Relaxed structures: P63/m Si3N4(0001) on Fm-3m CaF2(111)

1 cell of Si3N4(0001) on 4 of CaF2(111), with [2-1-10] along [10-1]; the film is strained by +1.0% and +1.0% in the plane and −0.2% along its normal. The learned potential PET-MAD placed the film on the substrate, for up to three pairs of terminations. DFT then relaxed up to 6 Å on each side of the interface, with the rest of the substrate held and the rest of the film rigid, and the same atoms of each slab alone.

The strained slab of P63/m Si3N4(0001) alone (52 N and 39 Si atoms), relaxed in r2SCAN+rVV10:
91
Lattice="7.6747 0 0 -3.8374 6.6465 0 0 0 32" pbc="T T F"
N -1.914 3.322 7.083
N -0.497 0.871 7.292
N 2.929 3.32 7.291
N -0.501 5.776 7.292
Si 5.795 1.637 7.538
Si 4.283 4.134 7.537
Si -0.472 4.195 7.537
Si 3.325 0.083 8.676
Si 0.335 0.404 8.676
N 1.923 1.107 8.719
Si 2.108 2.833 8.676
N 4.721 1.163 8.77
N 0.475 3.502 8.769
N 4.41 5.301 8.768
N 7.157 0.836 10.195
Si 5.582 1.576 10.239
N -1.914 3.322 10.18
N 2.909 3.356 10.195
Si -0.313 4.041 10.238
Si 4.337 4.35 10.238
N -0.46 5.775 10.196
Si 3.319 0.068 11.649
Si 0.327 0.418 11.647
Si 2.125 2.834 11.648
N 1.924 1.107 11.657
N 4.731 1.098 11.665
N 0.526 3.542 11.664
N 4.351 5.326 11.663
N 7.149 0.876 13.104
Si 5.558 1.59 13.106
N -1.913 3.321 13.104
N 2.95 3.343 13.104
Si -0.313 4.011 13.104
Si 4.366 4.364 13.103
N -0.488 5.746 13.106
Si 3.321 0.065 14.554
Si 0.324 0.418 14.552
N 1.924 1.106 14.552
N 4.736 1.084 14.553
Si 2.128 2.836 14.551
N 0.535 3.551 14.552
N 4.339 5.329 14.551
N 7.149 0.876 15.999
Si 5.558 1.59 16.002
N -1.913 3.321 16
N 2.95 3.343 15.999
Si -0.313 4.011 16
Si 4.366 4.364 15.998
N -0.488 5.746 16.002
Si 3.321 0.065 17.449
Si 0.324 0.418 17.447
N 1.924 1.106 17.448
N 4.736 1.084 17.449
Si 2.128 2.836 17.447
N 0.535 3.551 17.448
N 4.339 5.329 17.447
N 7.149 0.876 18.895
Si 5.558 1.59 18.897
N -1.913 3.321 18.895
N 2.95 3.343 18.895
Si -0.313 4.011 18.895
Si 4.366 4.364 18.894
N -0.488 5.746 18.897
Si 3.32 0.069 20.347
Si 0.329 0.418 20.345
N 1.925 1.107 20.341
N 4.73 1.099 20.333
Si 2.123 2.834 20.345
N 0.525 3.539 20.332
N 4.352 5.326 20.33
N 7.158 0.832 21.799
Si 5.583 1.572 21.753
N -1.915 3.321 21.816
N 2.904 3.359 21.798
Si -0.311 4.043 21.751
Si 4.334 4.35 21.75
N -0.455 5.776 21.8
N 4.715 1.176 23.223
N 0.466 3.49 23.222
N 4.423 5.302 23.22
Si 3.325 0.085 23.32
Si 0.342 0.405 23.318
N 1.925 1.107 23.268
Si 2.105 2.83 23.318
Si 5.811 1.638 24.436
Si 4.275 4.12 24.433
Si -0.477 4.209 24.439
N -0.488 0.871 24.7
N 2.918 3.319 24.703
N -0.495 5.785 24.706
N -1.915 3.324 24.893
